Relaxed structures from a DFT study of antisite disorder in AuAl (P21/m); long-range order parameter 0.00, where 1 is ordered and 0 random

They can include metastable forms, forms that only their symmetry keeps from distorting, and reference structures, such as a clean host or a free molecule. Many lattices were held, and may come from another functional. Learned potentials proposed many of the starting structures, and made any amorphous part.

A periodic cell (100 Al and 100 Au atoms), relaxed in PBEsol with the lattice free:
200
Lattice="-7.6228 -2.8487 13.2695 -6.9295 12.9622 0.4891 -12.6777 -6.2776 -6.1532" pbc="T T T"
Al -12.691 -5.834 -4.98
Al -12.74 -2.839 -4.917
Al -16.585 2.727 -4.58
Au -14.636 -4.443 -4.236
Al -18.752 4.682 -3.754
Au -15.095 -1.47 -3.701
Au -17.349 0.442 -3.573
Au -12.438 -0.597 -3.522
Au -16.171 4.921 -3.423
Au -10.852 -3.329 -3.106
Al -13.819 3.969 -3.067
Al -14.64 1.025 -2.99
Al -14.403 6.795 -2.577
Al -12.719 9.068 -2.363
Al -11.455 2.529 -2.328
Au -18.137 6.702 -2.262
Al -13.057 -4.482 -2.202
Au -8.248 -3.94 -2.158
Al -18.304 2.311 -2.145
Al -12.088 5.626 -1.851
Al -10.533 -1.11 -1.699
Au -9.165 1.522 -1.69
Au -9.724 4.516 -1.714
Al -16.542 -0.859 -1.418
Al -13.604 -1.018 -1.298
Au -15.111 -3.154 -1.152
Al -15.735 3.708 -1.237
Al -8.329 6.607 -0.895
Al -10.486 -4.439 -0.762
Au -5.131 0.164 -0.8
Au -6.053 -2.514 -0.656
Al -7.668 -0.244 -0.536
Au -15.006 1.073 -0.512
Al -7.572 3.258 -0.499
Au -20.453 6.21 -0.458
Au -20.418 2.173 -0.397
Au -15.714 6.476 -0.41
Al -13.141 3.176 -0.339
Al -10.563 9.665 -0.338
Al -19.64 -0.339 -0.246
Au -4.993 2.938 -0.078
Al -4.2 5.478 -0.134
Al -17.988 5.372 -0.01
Au -9.022 -2.261 0.099
Al -11.024 1.347 0.134
Au -17.547 2.782 0.208
Al -10.755 5.774 0.392
Al -15.109 -5.284 0.527
Au -11.859 -1.004 0.539
Au -6.611 5.428 0.723
Al -13.417 6.006 0.74
Al -13.429 -3.051 0.845
Al -14.556 8.599 0.926
Al -16.32 -2.499 1.044
Au -17.445 -0.21 0.989
Au -8.359 11.265 0.965
Al -18.03 -4.573 1.168
Au -8.602 1.612 1.233
Au -9.251 7.784 1.197
Au -15.105 4.106 1.277
Al -6.657 7.991 1.251
Au -22.632 4.268 1.477
Au -19.827 4.305 1.527
Au -11.064 -3.641 1.614
Au -3.858 -0.428 1.641
Al -6.054 1.173 1.583
Au -11.229 3.408 1.599
Au -12.065 8.165 1.557
Au -21.683 0.841 1.733
Au -13.337 1.471 1.69
Al -8.654 4.2 1.764
Al -19.483 7.098 1.806
Al -19.136 1.681 1.896
Al -9.688 -0.644 1.991
Al -15.875 1.558 2.008
Au -16.958 6.645 2.223
Al -19.03 -1.977 2.311
Au -16.42 -6.378 2.511
Al -10.435 10.015 2.49
Al -17.43 4.123 2.594
Au -4.397 2.813 2.739
Au -7.905 -2.412 2.774
Au -10.485 5.741 2.921
Al -12.721 -0.609 3.031
Au -14.533 -2.437 3.073
Al -6.092 4.628 3.127
Au -7.913 9.42 3.102
Au -13.122 4.819 3.191
Au -14.472 7.609 3.258
Al -16.517 -4.033 3.389
Al -5.61 -1.04 3.437
Al -16.591 -0.9 3.431
Al -9.81 2.201 3.503
Al -12.637 -4.168 3.618
Al -21.498 4.509 3.686
Au -7.761 0.393 3.752
Al -8.533 7.011 3.798
Al -2.926 0.461 3.863
Al -10.22 -2.78 3.973
Al -20.431 0.744 3.95
Al -15.026 3.406 3.971
Au -21.265 -2.124 4.119
Au -22.976 0.172 4.213
Au -12.283 2.152 4.175
Au -19.258 3.092 4.167
Au -19.403 6.197 4.236
Au -18.959 -3.965 4.316
Au -8.305 4.409 4.271
Al -12.201 6.946 4.317
Au -10.599 -0.321 4.409
Au -15.101 0.93 4.439
Au -12.334 9.429 4.358
Al -14.805 -6.023 4.524
Al -5.619 1.789 4.586
Au -18.783 -0.994 4.781
Au -9.694 10.718 4.839
Al -17.637 1.272 4.927
Au -16.961 4.8 4.997
Au -16.817 7.654 5.039
Al -17.891 -6.268 5.071
Al -14.63 5.843 5.119
Au -24.523 2.44 5.284
Al -14.432 -1.326 5.541
Al -14.727 9.153 5.489
Au -16.626 -2.777 5.589
Al -8.015 2.317 5.603
Au -21.596 2.121 5.747
Au -13.96 -3.862 5.843
Au -4.594 -0.256 5.792
Au -10.508 5.84 5.783
Au -22.935 4.77 5.956
Al -10.431 8.444 6.026
Al -11.078 3.306 6.126
Al -11.498 -4.206 6.244
Al -20.934 -3.585 6.214
Al -21.204 -0.555 6.217
Al -12.456 0.38 6.221
Al -20.317 4.47 6.218
Al -7.32 -0.282 6.302
Au -13.798 2.746 6.439
Al -10.101 -1.735 6.644
Au -9.953 0.861 6.827
Al -12.338 10.323 6.762
Au -16.003 -5.673 6.861
Au -18.094 2.927 6.9
Au -18.606 -4.242 7.131
Al -15.835 1.244 7.108
Al -15.823 4.156 7.246
Au -8.542 4.377 7.178
Au -18.43 6.094 7.169
Au -7.751 -2.555 7.255
Al -18.373 -1.547 7.253
Au -18.347 -7.209 7.426
Al -15.877 7.02 7.401
Au -13.583 5.482 7.457
Au -22.701 -2.012 7.647
Al -24.446 3.325 7.667
Al -13.605 -5.7 7.79
Au -15.764 -1.219 7.801
Al -20.034 1.572 7.755
Al -13.248 -2.16 7.947
Al -13.26 7.963 7.909
Au -7.717 1.865 8.088
Au -21.817 3.385 8.261
Al -11.096 5.352 8.251
Au -13.691 0.64 8.545
Au -10.939 -3.332 8.563
Au -10.446 2.886 8.69
Au -20.415 -0.759 8.768
Au -17.755 0.518 8.838
Al -12.914 3.173 8.857
Al -19.612 4.506 8.879
Au -11.167 -0.586 8.996
Al -10.865 8.632 8.99
Au -6.629 -0.425 9.203
Al -16.037 -5.028 9.29
Au -17.444 -2.852 9.342
Al -17.269 3.058 9.324
Al -17.669 7.107 9.488
Al -8.883 -1.783 9.575
Au -15.277 8.368 9.607
Al -15.298 4.949 9.801
Al -13.032 10.152 9.833
Au -14.779 -2.742 10.037
Au -13.174 6.372 10.187
Al -12.749 -4.16 10.278
Al -15.086 1.757 10.316
Au -8.958 0.928 10.413
Al -13.527 -0.643 10.786
Au -11.752 1.497 10.76
Au -18.024 4.984 10.898
Au -13.557 3.627 11.324
Au -10.324 -3.727 11.383
Al -10.744 -1.094 11.614
Au -15.813 6.558 11.827
Au -8.139 -1.375 12.049
Al -11.694 5.297 12.107
Al -14.505 9.1 12.074
Au -9.88 0.869 13.112
Au -13.284 7.055 13.201

A periodic cell (100 Al and 100 Au atoms), relaxed in PBEsol with the lattice free:
200
Lattice="-6.2493 -3.3096 -13.1299 7.0987 -11.874 -0.5231 -14.6773 -5.7866 6.7383" pbc="T T T"
Au 0.774 -13.958 -12.28
Al -5.843 -5.66 -12.07
Au -4.365 -7.817 -11.853
Au -2.191 -9.835 -11.734
Al -5.175 -12.047 -11.49
Au -2.78 -16.128 -11.241
Au -1.667 -13.136 -10.639
Al -8.295 -8.562 -10.586
Au -6.08 -9.895 -10.511
Al -6.734 -14.463 -10.369
Au 0.253 -11.127 -10.118
Au -7.628 -5.87 -10.077
Au -5.266 -16.62 -9.937
Au -4.261 -13.92 -9.854
Al -3.17 -8.672 -9.552
Al -5.711 -7.423 -9.604
Au 0.882 -13.893 -9.481
Au -3.569 -11.168 -9.543
Al -1.297 -15.371 -9.277
Al -7.367 -17.986 -9.219
Al -10.686 -8.772 -8.97
Al -8.634 -13.327 -8.851
Au -8.686 -10.693 -8.95
Au -3.613 -6.027 -8.762
Al -5.737 -4.572 -8.764
Au -10.099 -6.279 -8.307
Au -13.137 -8.426 -8.209
Al -13.292 -11.487 -8.133
Al 0.032 -9.475 -8.107
Al -6.617 -9.415 -7.875
Au -9.4 -17.122 -7.797
Au -7.12 -15.273 -7.836
Al -4.345 -15.437 -7.731
Au -16.991 -8.004 -7.678
Al -4.341 -12.696 -7.602
Al -7.64 -6.629 -7.599
Au -10.689 -12.943 -7.38
Al -2.091 -11.105 -7.413
Au 0.15 -12.284 -7.261
Al 2.741 -12.214 -7.303
Au -11.998 -18.296 -7.051
Al -15.727 -14.529 -7.138
Au -11.356 -10.238 -6.956
Au -4.091 -9.519 -6.985
Au -11.836 -15.502 -6.872
Au -15.736 -11.741 -6.928
Au -8.984 -8.664 -6.775
Al -2.295 -7.708 -6.847
Al -5.035 -7.021 -6.772
Au -12.457 -5.847 -6.799
Al -19.094 -9.143 -6.66
Au -4.955 -3.125 -6.669
Al -8.662 -11.232 -6.475
Al -9.301 -15.056 -6.351
Au -9.132 -4.256 -6.435
Al -1.937 -13.657 -6.313
Au -13.52 -13.33 -6.289
Au -6.028 -11.446 -6.286
Al -2.368 -3.826 -6.308
Au -14.745 -7.288 -6.146
Au 0.176 -7.901 -5.994
Al -15.315 -17.48 -5.883
Al -13.684 -9.648 -5.861
Al -6.829 -13.776 -5.819
Al -6.679 -4.836 -5.841
Al -10.257 -6.616 -5.65
Al -6.597 -16.753 -5.38
Al 0.02 -10.573 -5.378
Au -16.343 -9.432 -5.312
Al 0.775 -13.747 -5.247
Al -10.68 -19.313 -5.123
Au 3.62 -13.47 -5.127
Au -3.14 -6.006 -5.109
Au -9.039 -17.264 -4.907
Al -12.346 -17.007 -4.875
Au -9.223 -13.018 -4.814
Al -4.166 -12.986 -4.829
Al -11.663 -14.138 -4.707
Al -2.736 -10.48 -4.699
Al -5.443 -9.291 -4.719
Al -0.675 -5.821 -4.712
Al -3.154 -15.593 -4.563
Al -10.544 -9.232 -4.595
Al -17.215 -11.797 -4.524
Au -11.811 -11.479 -4.482
Al -7.922 -8.123 -4.475
Au -12.44 -7.529 -4.416
Al -14.694 -14.477 -4.295
Al -4.527 -4.05 -4.302
Au -14.632 -11.332 -4.152
Au -5.73 -6.743 -4.18
Au -18.932 -9.774 -4.133
Au -7.498 -10.846 -3.978
Au -8.44 -5.572 -4.037
Au -5.626 -14.959 -3.916
Au 2.078 -9.647 -3.829
Al -0.995 -8.418 -3.654
Al -1.069 -2.43 -3.725
Al -1.4 -13.297 -3.501
Al -14.966 -7.581 -3.528
Al 1.971 -12.203 -3.362
Au -3.5 -8.403 -3.183
Au -9.781 -15.153 -3.109
Au -4.705 -11.19 -3.126
Al -7.577 -13.556 -2.955
Au -0.563 -10.918 -2.893
Al -13.039 -9.677 -2.858
Au -10.881 -17.887 -2.844
Al -9.963 -11.552 -2.784
Al -7.023 -3.841 -2.812
Al -13.017 -12.861 -2.647
Al -2.515 -6.039 -2.465
Al -12.229 -15.592 -2.445
Au -9.111 -9.124 -2.394
Au -3.651 -13.969 -2.268
Au -15.734 -13.071 -2.316
Au 4.146 -10.863 -2.292
Au -13.168 -5.652 -2.27
Al -11.166 -7.537 -2.169
Au 0.099 -6.489 -2.207
Al -3.365 -2.666 -2.164
Al -8.486 -17.053 -2.021
Al -18.087 -8.534 -1.987
Au -4.826 -4.804 -1.924
Au -15.668 -9.408 -1.826
Al -8.29 -6.737 -1.83
Au -10.256 -5.081 -1.782
Al 0.863 -8.903 -1.557
Au -1.09 -3.782 -1.576
Al -6.89 -10.745 -1.512
Al -2.803 -10.43 -1.515
Al -5.058 -7.29 -1.416
Al -6.003 -15.273 -1.28
Au -1.108 -14.775 -1.273
Au 2.66 -12.952 -0.997
Al 0.073 -12.558 -1.035
Al -9.925 -14.055 -0.799
Al -14.24 -7.537 -0.781
Al -14.398 -11.348 -0.738
Au -0.893 -0.877 -0.685
Au -7.478 -13.098 -0.502
Al 2.24 -6.516 -0.484
Au -4.725 -11.778 -0.382
Au -6.98 -8.421 -0.369
Au -2.794 -8.116 -0.362
Au -9.899 -11.414 -0.274
Al -12.06 -9.678 -0.265
Al -12.097 -12.514 -0.174
Au 3.002 -9.03 -0.091
Au -6.908 -5.524 -0.036
Al -5.639 -3.253 0.035
Au -0.671 -10.188 0.132
Au -2.843 -5.263 0.067
Al -12.309 -15.186 0.206
Al -3.217 -13.706 0.236
Al 4.584 -11.233 0.24
Al -0.296 -5.643 0.231
Al -8.912 -18.385 0.349
Au -3.826 -16.243 0.278
Au -8.334 -15.828 0.257
Au -9.683 -8.666 0.348
Au -11.995 -6.996 0.289
Al -2.398 -2.586 0.601
Al -4.748 -9.46 0.745
Al 1.702 -11.267 0.754
Al -9.237 -6.23 0.873
Al -6.144 -17.143 1.138
Au -5.688 -14.347 1.135
Au -7.477 -10.75 1.068
Au -14.43 -9.417 1.124
Au -1.035 -13.138 1.23
Al -10.583 -16.619 1.677
Au -3.032 -11.107 1.894
Al -1.759 -8.456 1.944
Au -4.248 -6.938 1.955
Au -4.125 -3.785 2.157
Al -7.536 -12.909 2.301
Al -9.779 -10.546 2.303
Au -6.885 -3.731 2.269
Au -11.695 -8.76 2.492
Al -6.784 -6.265 2.529
Al -12.73 -12.904 2.575
Au -6.306 -8.746 2.597
Au -3.313 -14.579 2.651
Au -8.053 -17.681 2.759
Au -9.012 -14.855 2.777
Au -8.939 -8.004 3.087
Au -9.167 -5.187 3.193
Au -5.907 -16.035 3.443
Al -4.996 -10.775 3.51
Al -13.632 -10.022 3.557
Au -5.48 -13.21 3.718
Au -7.745 -10.769 4.026
Au -11.414 -11.347 4.091
Al -10.728 -13.87 4.368
Al -10.817 -6.989 4.466
Au -13.296 -7.648 4.667
Al -8.009 -15.938 4.979
Au -8.17 -13.321 5.058
Al -11.804 -9.385 5.837
